Relaxed structures from a DFT study of N on Te's site beside a vacancy of Te in the same plane in free-standing monolayer 2H-MoTe2

They can include metastable forms and reference structures, such as a clean host or a free molecule. Learned potentials proposed many of the starting structures, and made any amorphous part.

A slab (Mo36NTe70, charge +1), relaxed in r2SCAN+rVV10:
107
Lattice="21.2375 0 0 -10.6187 18.3922 0 0 0 20" pbc="T T F"
Te 0.186 1.87 7.906
Te -8.632 17.204 8.128
Te 3.623 2.036 8.316
Te 17.512 1.988 8.262
Te -3.501 8.212 8.306
Te -0.042 8.207 8.294
Te -5.213 17.344 8.334
Te 5.18 17.294 8.286
Te 14.103 2.038 8.368
Te 7.114 2.06 8.383
Te 10.623 2.067 8.412
Te 5.251 5.131 8.385
Te 8.828 5.13 8.42
Te 12.399 5.135 8.415
Te 3.485 8.139 8.429
Te 7.043 8.175 8.425
Te 10.603 8.18 8.417
Te 14.159 8.196 8.401
Te -5.301 11.222 8.399
Te -1.76 11.25 8.412
Te 1.768 11.218 8.418
Te 5.297 11.223 8.403
Te 8.829 11.239 8.407
Te 12.375 11.235 8.385
Te -7.03 14.247 8.369
Te -3.502 14.288 8.378
Te 0.01 14.297 8.398
Te 3.522 14.271 8.412
Te 7.069 14.317 8.38
Te 10.612 14.308 8.351
Te -1.74 17.367 8.393
Te 1.743 17.366 8.408
Te 8.844 17.475 8.355
Te 1.533 5.035 8.534
Te 16.038 5.179 8.461
Mo -10.239 18.326 9.915
Mo 19.609 1.515 9.961
Mo 1.647 2.706 10.102
Te -1.756 4.311 10.116
Mo -8.824 15.341 10.11
Mo 8.861 15.37 10.131
Mo -7.046 18.326 10.071
Mo 6.798 18.331 10.125
Mo 7.104 0.004 10.172
Mo 10.616 0.015 10.203
Mo 15.853 3.05 10.163
Mo 5.341 3.095 10.162
Mo 8.854 3.078 10.203
Mo 12.408 3.079 10.206
Mo 3.487 6.096 10.2
Mo 7.026 6.125 10.208
Mo 10.614 6.14 10.211
Mo 14.172 6.185 10.197
Mo -3.301 6.37 10.169
Mo -0.314 6.414 10.178
Mo -5.265 9.17 10.193
Mo -1.773 9.165 10.194
Mo 1.686 9.161 10.208
Mo 5.265 9.199 10.214
Mo 8.831 9.202 10.208
Mo 12.387 9.216 10.2
Mo 3.542 12.234 10.209
Mo 14.153 12.232 10.182
Mo -3.541 12.262 10.192
Mo 0.01 12.264 10.205
Mo 7.06 12.282 10.193
Mo 10.619 12.287 10.176
Mo -5.272 15.317 10.155
Mo -1.756 15.32 10.193
Mo 1.762 15.32 10.202
Mo 5.299 15.343 10.18
Mo 3.543 18.381 10.185
N 0.217 1.788 10.86
Te 1.488 4.935 11.812
Te 8.943 17.592 11.752
Te 3.519 2 11.899
Te 17.679 2.015 11.921
Te 16.069 5.155 11.889
Te -7.075 14.312 11.935
Te 10.625 14.372 11.932
Te -8.783 17.379 11.939
Te -5.304 17.372 11.932
Te 7.073 2.047 11.979
Te 14.155 2.038 12.006
Te 10.622 2.064 11.999
Te 5.238 5.09 12.001
Te 8.824 5.123 11.998
Te 12.413 5.134 11.997
Te 3.476 8.122 11.991
Te 7.046 8.172 11.999
Te 10.61 8.187 12
Te 14.167 8.197 11.995
Te -5.311 11.234 11.982
Te -1.772 11.245 11.984
Te 1.765 11.219 11.998
Te 5.31 11.238 12.01
Te 8.844 11.267 11.98
Te 12.372 11.261 11.991
Te -3.537 14.309 11.984
Te 0.001 14.305 12.004
Te 3.542 14.291 11.985
Te 7.113 14.363 11.958
Te 5.245 17.329 12.046
Te -1.771 17.372 11.988
Te 1.76 17.374 11.989
Te -3.503 8.19 12.062
Te -0.049 8.176 12.094

A slab (Mo36NTe70, charge +1), relaxed in r2SCAN+rVV10:
107
Lattice="21.2375 0 0 -10.6187 18.3922 0 0 0 20" pbc="T T F"
Te -0.016 2.03 7.913
Te -1.798 5.107 8.116
Te 17.724 2.058 8.316
Te 1.726 5.137 8.325
Te 3.547 2.047 8.362
Te 15.945 5.145 8.372
Te 0.011 8.148 8.351
Te -3.561 8.156 8.364
Te -5.316 11.232 8.442
Te -1.766 11.243 8.425
Te -7.074 14.294 8.448
Te 10.607 14.296 8.439
Te -8.854 17.361 8.389
Te -5.29 17.365 8.41
Te 5.307 17.374 8.429
Te 8.845 17.381 8.408
Te 7.087 2.055 8.454
Te 10.626 2.061 8.479
Te 14.179 2.062 8.46
Te 5.28 5.129 8.459
Te 8.837 5.12 8.497
Te 12.387 5.12 8.473
Te 3.536 8.168 8.455
Te 7.071 8.173 8.494
Te 10.606 8.174 8.494
Te 14.145 8.171 8.454
Te 1.778 11.235 8.452
Te 5.309 11.229 8.493
Te 8.84 11.233 8.492
Te 12.378 11.234 8.478
Te -3.533 14.304 8.45
Te 0.011 14.31 8.459
Te 3.547 14.306 8.484
Te 7.075 14.301 8.476
Te -1.758 17.38 8.467
Te 1.778 17.381 8.47
Mo -1.552 3.099 9.923
Mo 1.528 2.967 9.997
Mo -0.172 6.015 10.031
Mo -0.002 0.252 10.073
Mo -3.403 6.06 10.067
Mo 3.527 0.013 10.164
Mo 7.058 0.006 10.24
Mo 14.196 0.012 10.247
Mo 17.718 0.067 10.18
Mo 5.269 3.07 10.214
Mo 16.053 3.113 10.164
Mo 3.437 6.103 10.221
Mo 14.204 6.125 10.238
Mo -1.767 9.13 10.152
Mo -5.293 9.168 10.22
Mo 1.742 9.155 10.218
Mo -3.542 12.243 10.232
Mo 0.001 12.247 10.239
Mo -5.314 15.343 10.234
Mo 12.368 15.335 10.214
Mo 8.868 15.361 10.234
Mo 10.63 0.016 10.266
Mo 8.839 3.068 10.274
Mo 12.414 3.084 10.264
Mo 7.04 6.13 10.283
Mo 10.625 6.134 10.287
Mo 5.288 9.173 10.282
Mo 8.839 9.195 10.295
Mo 12.391 9.191 10.274
Mo 3.534 12.249 10.273
Mo -7.074 12.256 10.253
Mo 7.079 12.265 10.285
Mo 10.613 12.278 10.271
Mo -1.766 15.324 10.251
Mo 1.772 15.335 10.265
Mo 5.329 15.36 10.262
N -0.059 2.109 10.777
Te 3.352 2.081 11.899
Te 17.981 2.215 11.865
Te 1.474 4.96 11.879
Te -3.465 8.047 11.944
Te -0.072 7.999 11.925
Te -8.921 17.481 11.918
Te 8.916 17.519 11.937
Te 7.027 2.047 12.037
Te 14.273 2.092 11.998
Te 5.21 5.087 12.032
Te 16.11 5.123 11.959
Te 3.47 8.126 12.042
Te 14.196 8.16 12.043
Te -5.291 11.206 12.032
Te -1.77 11.161 11.992
Te 1.741 11.191 12.038
Te -7.088 14.329 12.024
Te -3.548 14.294 12.028
Te -0.003 14.289 12.045
Te 10.623 14.347 12.047
Te -5.357 17.398 12.017
Te -1.782 17.378 12.04
Te 5.372 17.436 12.035
Te 10.636 2.057 12.062
Te 8.831 5.108 12.072
Te 12.439 5.116 12.061
Te 7.054 8.164 12.087
Te 10.626 8.175 12.083
Te 5.295 11.231 12.074
Te 12.397 11.248 12.059
Te 8.851 11.252 12.082
Te 3.55 14.316 12.054
Te 7.101 14.347 12.053
Te 1.797 17.392 12.051

A slab (Mo36NTe70, charge +1), relaxed in HSE06:
107
Lattice="21.0747 0 0 -10.5374 18.2512 0 0 0 20" pbc="T T F"
Te -0.02 2.018 7.931
Te -1.779 5.07 8.117
Te 17.59 2.037 8.32
Te 1.722 5.099 8.307
Te 0.018 8.085 8.345
Te 3.521 2.03 8.353
Te 15.826 5.106 8.36
Te -3.531 8.092 8.357
Te 14.037 8.106 8.447
Te -5.274 11.145 8.435
Te 1.768 11.15 8.446
Te -1.749 11.156 8.419
Te -7.019 14.185 8.442
Te -3.504 14.194 8.446
Te 10.528 14.185 8.432
Te -8.789 17.233 8.393
Te -5.246 17.231 8.404
Te 5.262 17.234 8.422
Te 8.778 17.25 8.409
Te 7.031 2.039 8.451
Te 10.544 2.044 8.473
Te 14.07 2.044 8.457
Te 5.243 5.091 8.452
Te 8.771 5.08 8.492
Te 12.293 5.08 8.467
Te 3.513 8.103 8.451
Te 7.02 8.111 8.488
Te 10.525 8.11 8.487
Te 5.272 11.142 8.487
Te 8.773 11.146 8.488
Te 12.283 11.148 8.472
Te 0.012 14.199 8.454
Te 3.521 14.193 8.48
Te 7.026 14.191 8.474
Te -1.743 17.246 8.462
Te 1.763 17.245 8.465
Mo -1.542 3.087 9.927
Mo 1.525 2.957 9.976
Mo -0.15 5.962 10.015
Mo -0.005 0.26 10.076
Mo -3.385 6.011 10.054
Mo -1.75 9.056 10.139
Mo 3.505 0.014 10.153
Mo 7.006 0.004 10.228
Mo 14.086 0.007 10.234
Mo 17.573 0.056 10.173
Mo 5.223 3.051 10.2
Mo 15.932 3.093 10.153
Mo 3.409 6.049 10.206
Mo 14.1 6.076 10.224
Mo -5.252 9.095 10.205
Mo 1.734 9.087 10.204
Mo -3.513 12.146 10.218
Mo -7.018 12.161 10.238
Mo 0.004 12.152 10.226
Mo -5.272 15.225 10.221
Mo -1.751 15.205 10.239
Mo 8.808 15.246 10.224
Mo 12.273 15.214 10.203
Mo 10.549 0.015 10.254
Mo 8.773 3.043 10.261
Mo 12.318 3.06 10.251
Mo 6.989 6.084 10.269
Mo 10.545 6.087 10.274
Mo 5.251 9.103 10.27
Mo 8.774 9.123 10.283
Mo 12.297 9.118 10.26
Mo 3.509 12.153 10.261
Mo 7.027 12.17 10.274
Mo 10.532 12.184 10.258
Mo 1.759 15.216 10.253
Mo 5.288 15.242 10.25
N -0.072 2.102 10.769
Te 17.828 2.182 11.848
Te 3.325 2.067 11.88
Te 1.469 4.916 11.867
Te 15.987 5.082 11.944
Te -0.064 7.934 11.9
Te -3.438 7.987 11.921
Te -8.847 17.342 11.898
Te 8.842 17.38 11.926
Te 6.969 2.033 12.015
Te 10.554 2.041 12.042
Te 14.162 2.074 11.975
Te 5.171 5.048 12.012
Te 12.346 5.076 12.039
Te 3.446 8.06 12.02
Te 14.089 8.096 12.021
Te -5.249 11.118 12.01
Te -1.754 11.073 11.971
Te 1.73 11.104 12.019
Te 12.304 11.161 12.037
Te -7.032 14.218 12.004
Te -3.519 14.183 12.007
Te -0.003 14.178 12.027
Te 3.524 14.203 12.035
Te 7.051 14.237 12.032
Te 10.546 14.235 12.031
Te -1.767 17.243 12.021
Te -5.313 17.263 11.998
Te 1.781 17.256 12.032
Te 5.321 17.294 12.021
Te 8.764 5.068 12.051
Te 7.003 8.1 12.069
Te 10.547 8.111 12.064
Te 5.257 11.143 12.056
Te 8.785 11.164 12.063

A slab (Mo36NTe70, charge +1, net moment 2 μB), relaxed in HSE06:
107
Lattice="21.0747 0 0 -10.5374 18.2512 0 0 0 20" pbc="T T F"
Te 0.015 1.973 7.942
Te 1.753 5.087 8.3
Te -3.54 8.141 8.323
Te 3.525 2.035 8.359
Te 7.028 2.034 8.442
Te 14.038 2.025 8.432
Te 17.571 2.031 8.38
Te -1.771 5.028 8.407
Te 5.263 5.085 8.43
Te 15.769 5.072 8.389
Te 0.022 8.104 8.356
Te -7.018 14.183 8.44
Te -3.499 14.187 8.444
Te 10.532 14.18 8.426
Te -8.774 17.207 8.36
Te -5.243 17.224 8.4
Te 5.28 17.24 8.438
Te 8.777 17.234 8.367
Te 10.536 2.034 8.469
Te 8.767 5.077 8.477
Te 12.275 5.076 8.463
Te 3.506 8.097 8.473
Te 7.018 8.115 8.477
Te 10.526 8.116 8.48
Te 14.041 8.122 8.46
Te -1.745 11.136 8.465
Te 5.275 11.149 8.479
Te 8.773 11.149 8.479
Te -5.276 11.152 8.45
Te 1.773 11.153 8.451
Te 12.283 11.154 8.461
Te 0.016 14.193 8.46
Te 3.524 14.191 8.477
Te 7.03 14.199 8.47
Te -1.741 17.235 8.46
Te 1.772 17.239 8.474
Mo 0.014 0.179 10.041
Mo -1.417 2.836 10.043
Mo 1.564 2.979 9.998
Mo 3.502 0 10.144
Mo 0 6.056 10.076
Mo -3.526 6.184 10.106
Mo 7.009 0 10.222
Mo 14.088 0.025 10.242
Mo 17.613 0.023 10.183
Mo 12.311 3.047 10.248
Mo 5.234 3.058 10.196
Mo 15.803 3.066 10.193
Mo 3.457 6.012 10.208
Mo 14.057 6.088 10.232
Mo -1.764 9.01 10.18
Mo -5.226 9.1 10.226
Mo 1.713 9.106 10.226
Mo -3.521 12.156 10.232
Mo 0.025 12.155 10.241
Mo 14.044 12.162 10.242
Mo -5.265 15.218 10.218
Mo -1.751 15.198 10.242
Mo 8.823 15.247 10.213
Mo 12.274 15.216 10.197
Mo 10.547 0.007 10.253
Mo 8.767 3.043 10.252
Mo 6.993 6.082 10.257
Mo 10.531 6.085 10.265
Mo 5.262 9.116 10.264
Mo 8.773 9.125 10.272
Mo 12.294 9.136 10.257
Mo 3.516 12.153 10.263
Mo 7.028 12.175 10.266
Mo 10.535 12.179 10.251
Mo 1.766 15.207 10.258
Mo 5.284 15.234 10.252
N 0.014 2.012 10.875
Te 3.342 2.051 11.882
Te 17.747 2.157 11.87
Te 1.579 4.914 11.913
Te -8.843 17.338 11.908
Te 8.888 17.366 11.943
Te 6.969 2.029 12.009
Te 10.538 2.036 12.037
Te 14.09 2.048 12.027
Te 5.207 5.042 12.02
Te 8.758 5.066 12.044
Te 12.309 5.075 12.037
Te 15.886 5.087 11.969
Te -0.032 7.982 11.964
Te -3.469 8.05 12.029
Te 3.466 8.052 12.001
Te 14.073 8.113 12.021
Te -5.262 11.137 12.02
Te -1.749 11.079 11.974
Te 1.749 11.121 12.038
Te 12.294 11.168 12.044
Te -7.038 14.225 12.003
Te -3.52 14.19 12.019
Te 0.001 14.183 12.036
Te 3.53 14.201 12.041
Te 7.065 14.242 12.025
Te 10.55 14.232 12.021
Te -1.77 17.24 12.02
Te 1.783 17.25 12.032
Te -5.314 17.261 11.989
Te 5.338 17.284 12.016
Te 7.007 8.101 12.058
Te 10.54 8.115 12.053
Te 5.269 11.148 12.055
Te 8.785 11.165 12.053

A slab (Mo36NTe70, charge +1), relaxed in HSE06:
107
Lattice="21.0747 0 0 -10.5374 18.2512 0 0 0 20" pbc="T T F"
Te 0.021 1.985 7.937
Te 1.75 5.085 8.293
Te -3.545 8.131 8.342
Te 3.534 2.028 8.357
Te 7.031 2.031 8.444
Te 14.035 2.024 8.431
Te 17.578 2.041 8.384
Te -1.78 5.032 8.37
Te 5.257 5.086 8.437
Te 15.769 5.073 8.391
Te 0.02 8.099 8.366
Te -7.016 14.179 8.442
Te 10.531 14.181 8.43
Te -8.769 17.205 8.359
Te -5.237 17.218 8.402
Te 5.283 17.246 8.447
Te 8.776 17.238 8.369
Te 10.536 2.033 8.473
Te 8.763 5.077 8.479
Te 12.27 5.075 8.461
Te 3.507 8.097 8.473
Te 7.017 8.116 8.48
Te 10.524 8.117 8.484
Te 14.037 8.121 8.46
Te -5.274 11.145 8.458
Te -1.744 11.135 8.464
Te 5.274 11.15 8.486
Te 1.774 11.153 8.455
Te 8.771 11.152 8.483
Te 12.282 11.155 8.464
Te -3.496 14.182 8.45
Te 0.018 14.191 8.467
Te 3.527 14.194 8.483
Te 7.029 14.202 8.476
Te -1.738 17.232 8.463
Te 1.774 17.238 8.48
Mo 0.016 0.18 10.036
Mo -1.408 2.86 10.042
Mo 1.57 2.974 9.995
Mo -0.013 6.017 10.067
Mo -3.509 6.156 10.101
Mo -7.03 18.247 10.143
Mo 14.088 0.031 10.248
Mo 17.618 0.039 10.186
Mo 12.313 3.049 10.25
Mo 5.236 3.052 10.198
Mo 15.803 3.064 10.188
Mo 3.442 6.015 10.211
Mo 14.047 6.09 10.231
Mo -1.765 9.02 10.185
Mo -5.234 9.092 10.234
Mo 1.722 9.103 10.226
Mo -3.515 12.15 10.238
Mo 0.022 12.151 10.246
Mo 14.044 12.16 10.246
Mo -5.264 15.213 10.222
Mo -1.749 15.197 10.248
Mo 12.277 15.216 10.197
Mo 8.822 15.253 10.217
Mo -3.524 18.249 10.225
Mo 10.547 0.005 10.257
Mo 8.766 3.043 10.255
Mo 6.991 6.084 10.26
Mo 10.528 6.084 10.266
Mo 5.26 9.113 10.269
Mo 8.77 9.126 10.276
Mo 12.294 9.137 10.261
Mo 3.515 12.155 10.269
Mo 7.029 12.178 10.272
Mo 10.534 12.18 10.255
Mo 1.769 15.208 10.265
Mo 5.285 15.239 10.259
N 0.021 2.015 10.863
Te 3.349 2.045 11.88
Te 17.756 2.186 11.878
Te 1.561 4.9 11.916
Te -0.032 7.963 11.949
Te -8.842 17.338 11.906
Te 8.889 17.377 11.945
Te 6.971 2.027 12.012
Te 10.539 2.037 12.038
Te 14.094 2.055 12.031
Te 5.199 5.041 12.017
Te 8.756 5.066 12.047
Te 12.305 5.074 12.04
Te 15.882 5.094 11.958
Te -3.466 8.038 12.019
Te 3.464 8.051 12.008
Te 14.066 8.109 12.027
Te -5.262 11.132 12.024
Te -1.747 11.077 11.986
Te 1.748 11.116 12.042
Te 12.293 11.168 12.048
Te -7.038 14.224 12.006
Te -3.519 14.187 12.023
Te 0.003 14.18 12.04
Te 3.533 14.203 12.049
Te 7.067 14.246 12.03
Te 10.55 14.235 12.023
Te -1.768 17.239 12.026
Te -5.31 17.257 11.99
Te 1.785 17.252 12.038
Te 5.344 17.295 12.02
Te 7.006 8.101 12.063
Te 10.537 8.114 12.055
Te 5.268 11.148 12.059
Te 8.784 11.167 12.058

A slab (Mo36NTe70, net moment 3 μB), relaxed in HSE06:
107
Lattice="21.0747 0 0 -10.5374 18.2512 0 0 0 20" pbc="T T F"
Te 0.014 1.98 7.965
Te 1.774 5.006 8.158
Te 15.707 5.061 8.236
Te -3.535 8.148 8.201
Te -0.018 8.121 8.216
Te -8.699 17.155 8.157
Te 3.525 2.019 8.321
Te 7.047 2.01 8.278
Te 10.539 2.02 8.32
Te 5.29 5.045 8.262
Te 12.234 5.063 8.306
Te 6.998 8.11 8.314
Te 10.512 8.114 8.321
Te 5.26 11.144 8.324
Te -5.273 11.181 8.286
Te 1.765 11.17 8.296
Te 12.279 11.152 8.3
Te -7.002 14.173 8.337
Te -3.478 14.184 8.288
Te 0.025 14.197 8.311
Te 7.021 14.205 8.318
Te 10.526 14.185 8.288
Te -5.212 17.209 8.25
Te -1.724 17.224 8.348
Te 1.79 17.242 8.335
Te 5.303 17.266 8.324
Te 8.801 17.258 8.339
Te 14.038 2.034 8.36
Te 17.592 2.117 8.362
Te 8.757 5.065 8.361
Te 3.455 8.06 8.438
Te 14.055 8.123 8.424
Te -1.747 11.106 8.429
Te 8.761 11.152 8.369
Te 3.53 14.197 8.376
Mo 0.218 0.057 9.94
Mo 1.582 2.999 9.967
Mo -7.01 18.153 10.02
Mo 7.009 0.007 10.085
Mo 10.578 0.012 10.12
Mo 17.554 0.066 10.118
Mo 8.767 2.993 10.11
Mo 5.329 3.055 10.072
Mo 12.252 3.064 10.127
Mo 15.746 3.147 10.135
Te -1.822 5.025 10.148
Mo 3.503 5.86 10.084
Mo 13.98 5.991 10.127
Mo 6.959 6.091 10.111
Mo 10.534 6.096 10.123
Mo 0.417 6.27 10.081
Mo 17.066 6.377 10.123
Mo -1.783 8.929 10.113
Mo 5.291 9.135 10.124
Mo 8.754 9.083 10.123
Mo -5.161 9.217 10.119
Mo 1.605 9.191 10.115
Mo 12.23 9.167 10.12
Mo 3.51 12.121 10.128
Mo 14.044 12.122 10.105
Mo -3.578 12.201 10.11
Mo 0.081 12.2 10.121
Mo 6.984 12.194 10.126
Mo 10.567 12.189 10.107
Mo -5.205 15.224 10.081
Mo -1.74 15.164 10.109
Mo 1.742 15.227 10.128
Mo 5.311 15.246 10.127
Mo 8.801 15.187 10.093
Mo 12.272 15.237 10.059
Mo 3.547 18.245 10.134
Mo -1.404 2.455 10.221
N 0.155 1.825 10.913
Te 3.426 2.002 11.731
Te 3.443 8.021 11.783
Te 14.055 8.131 11.822
Te -1.753 11.104 11.801
Te -7.023 14.216 11.829
Te 8.928 17.335 11.772
Te 7.005 2.002 11.902
Te 10.519 2.02 11.92
Te 14.029 2.038 11.905
Te 17.586 2.117 11.924
Te 1.731 4.878 11.945
Te 5.263 5.015 11.92
Te 8.744 5.057 11.869
Te 12.229 5.065 11.947
Te 6.995 8.096 11.927
Te 10.513 8.116 11.924
Te 5.263 11.141 11.931
Te -5.279 11.197 11.938
Te 1.758 11.159 11.948
Te 8.775 11.16 11.871
Te 12.282 11.17 11.922
Te -3.504 14.203 11.913
Te 0.008 14.199 11.928
Te 3.531 14.197 11.882
Te 7.053 14.225 11.917
Te 10.555 14.22 11.889
Te -5.272 17.237 11.871
Te -1.756 17.23 11.862
Te 1.778 17.243 11.922
Te -8.756 17.265 11.861
Te 5.323 17.262 11.931
Te 15.706 5.073 12.021
Te -0.014 8.079 11.991
Te -3.53 8.156 12.035

A slab (Mo36NTe70, charge +2, net moment 1 μB), relaxed in HSE06:
107
Lattice="21.0747 0 0 -10.5374 18.2512 0 0 0 20" pbc="T T F"
Te 0.014 1.973 7.938
Te 1.753 5.084 8.293
Te -3.54 8.14 8.315
Te 3.527 2.035 8.358
Te 7.029 2.031 8.445
Te 14.04 2.026 8.424
Te 17.571 2.031 8.382
Te -1.772 5.028 8.409
Te 5.261 5.086 8.426
Te 15.767 5.072 8.39
Te 0.019 8.104 8.352
Te 1.774 11.151 8.445
Te -7.016 14.184 8.442
Te -3.5 14.187 8.442
Te 10.531 14.181 8.425
Te -8.773 17.206 8.36
Te -5.244 17.224 8.394
Te 5.281 17.243 8.439
Te 8.779 17.236 8.363
Te 10.537 2.037 8.471
Te 8.768 5.078 8.472
Te 12.276 5.074 8.464
Te 3.504 8.096 8.474
Te 7.018 8.112 8.477
Te 10.526 8.116 8.484
Te 14.044 8.122 8.459
Te -1.743 11.134 8.469
Te -5.278 11.151 8.452
Te 5.272 11.15 8.483
Te 8.775 11.151 8.476
Te 12.283 11.153 8.458
Te 0.015 14.195 8.463
Te 3.527 14.192 8.472
Te 7.031 14.2 8.473
Te -1.74 17.236 8.457
Te 1.775 17.239 8.478
Mo 0.016 0.181 10.04
Mo -1.414 2.834 10.043
Mo 1.563 2.977 9.995
Mo 0.007 6.056 10.073
Mo -3.528 6.192 10.106
Mo -7.032 18.249 10.144
Mo 14.089 0.035 10.244
Mo 17.617 0.019 10.185
Mo 12.318 3.041 10.25
Mo 5.236 3.063 10.197
Mo 15.797 3.064 10.195
Mo 3.453 6.007 10.208
Mo 14.054 6.092 10.233
Mo -1.771 9.004 10.179
Mo -5.219 9.098 10.227
Mo 1.709 9.109 10.226
Mo -3.523 12.159 10.234
Mo 0.036 12.154 10.243
Mo 14.039 12.163 10.244
Mo -5.258 15.224 10.22
Mo -1.758 15.203 10.245
Mo 12.273 15.212 10.198
Mo 8.824 15.253 10.215
Mo -3.529 18.241 10.224
Mo 10.544 0.008 10.256
Mo 8.767 3.049 10.254
Mo 6.993 6.076 10.258
Mo 10.529 6.082 10.267
Mo 5.264 9.114 10.266
Mo 8.767 9.129 10.274
Mo 12.298 9.138 10.259
Mo 3.505 12.159 10.265
Mo 7.033 12.173 10.268
Mo 10.538 12.181 10.253
Mo 1.774 15.2 10.26
Mo 5.28 15.234 10.254
N 0.015 2.013 10.878
Te 3.342 2.053 11.881
Te 17.748 2.159 11.869
Te 1.575 4.908 11.916
Te -8.844 17.338 11.909
Te 8.893 17.371 11.949
Te 6.969 2.027 12.009
Te 10.539 2.039 12.039
Te 14.093 2.05 12.038
Te 5.203 5.042 12.025
Te 12.311 5.073 12.04
Te 15.885 5.088 11.97
Te -3.469 8.048 12.038
Te -0.035 7.977 11.965
Te 3.464 8.049 12.001
Te 14.077 8.113 12.025
Te -5.264 11.136 12.022
Te -1.747 11.076 11.973
Te 1.749 11.117 12.047
Te -7.036 14.227 12.004
Te -3.522 14.19 12.026
Te 0 14.184 12.037
Te 7.066 14.244 12.026
Te 10.548 14.234 12.026
Te -1.77 17.242 12.028
Te -5.315 17.262 11.996
Te 1.786 17.25 12.032
Te 5.34 17.288 12.019
Te 8.759 5.067 12.052
Te 7.007 8.098 12.062
Te 10.539 8.115 12.054
Te 5.266 11.149 12.055
Te 8.787 11.167 12.059
Te 12.294 11.167 12.051
Te 3.534 14.201 12.052

A slab (Mo36NTe70, charge -1), relaxed in r2SCAN+rVV10:
107
Lattice="21.2375 0 0 -10.6187 18.3922 0 0 0 20" pbc="T T F"
Te 0 1.999 7.899
Te -1.791 5.046 8.172
Te 17.721 2.06 8.329
Te 1.723 5.124 8.33
Te 3.549 2.054 8.351
Te 15.941 5.146 8.401
Te -3.553 8.147 8.387
Te 0.004 8.136 8.378
Te -1.765 11.241 8.446
Te -8.862 17.356 8.387
Te -5.295 17.365 8.42
Te 5.318 17.379 8.445
Te 8.858 17.375 8.391
Te 7.08 2.054 8.467
Te 10.622 2.056 8.493
Te 14.169 2.058 8.453
Te 5.287 5.127 8.456
Te 8.836 5.117 8.514
Te 12.385 5.119 8.492
Te 3.529 8.159 8.479
Te 7.065 8.175 8.521
Te 10.605 8.175 8.52
Te 14.145 8.178 8.475
Te -5.313 11.229 8.469
Te 1.775 11.229 8.479
Te 5.306 11.232 8.517
Te 8.836 11.234 8.52
Te 12.379 11.236 8.501
Te -7.079 14.294 8.461
Te -3.534 14.304 8.469
Te 0.012 14.307 8.48
Te 3.548 14.304 8.504
Te 7.081 14.307 8.496
Te 10.609 14.29 8.457
Te -1.758 17.376 8.479
Te 1.782 17.378 8.489
Mo -1.483 2.992 9.943
Mo 1.552 2.969 9.984
Mo 0 0.251 10.055
Mo -0.18 6.023 10.059
Mo -3.384 6.073 10.089
Mo 3.522 0.018 10.161
Mo 7.059 0.002 10.248
Mo 17.743 0.054 10.177
Mo 5.262 3.078 10.216
Mo 15.992 3.122 10.173
Mo 3.466 6.082 10.224
Mo -1.77 9.138 10.177
Mo 1.731 9.148 10.239
Mo -5.286 9.162 10.241
Mo -5.318 15.343 10.245
Mo 12.368 15.332 10.225
Mo 8.881 15.363 10.243
Mo 10.626 0.01 10.279
Mo 14.196 0.021 10.257
Mo 8.837 3.063 10.285
Mo 12.413 3.072 10.273
Mo 7.038 6.12 10.295
Mo 10.62 6.129 10.305
Mo 14.19 6.138 10.253
Mo 5.279 9.179 10.303
Mo 8.837 9.193 10.318
Mo 12.393 9.195 10.297
Mo -3.537 12.247 10.252
Mo -0.002 12.248 10.26
Mo -7.073 12.26 10.272
Mo 3.53 12.252 10.295
Mo 7.074 12.272 10.307
Mo 10.614 12.275 10.292
Mo -1.767 15.326 10.266
Mo 1.775 15.333 10.283
Mo 5.326 15.362 10.277
N -0.022 2.099 10.853
Te 17.969 2.227 11.847
Te 3.336 2.087 11.904
Te 1.49 4.934 11.888
Te -8.937 17.499 11.923
Te 7.01 2.048 12.039
Te 14.262 2.089 12.018
Te 5.209 5.078 12.046
Te 16.102 5.126 11.964
Te -3.455 8.041 11.978
Te -0.083 7.986 11.952
Te 3.463 8.101 12.049
Te -5.287 11.204 12.046
Te -1.771 11.165 12.013
Te -7.095 14.34 12.039
Te -3.553 14.301 12.041
Te -5.372 17.408 12.015
Te 5.393 17.45 12.033
Te 8.946 17.537 11.951
Te 10.633 2.053 12.07
Te 8.826 5.1 12.084
Te 12.437 5.109 12.07
Te 7.046 8.157 12.099
Te 10.626 8.171 12.101
Te 14.199 8.16 12.062
Te 1.738 11.184 12.055
Te 5.292 11.234 12.094
Te 8.848 11.255 12.099
Te 12.399 11.253 12.079
Te -0.004 14.292 12.061
Te 3.554 14.321 12.071
Te 7.112 14.365 12.064
Te 10.626 14.355 12.058
Te -1.787 17.379 12.052
Te 1.803 17.395 12.06
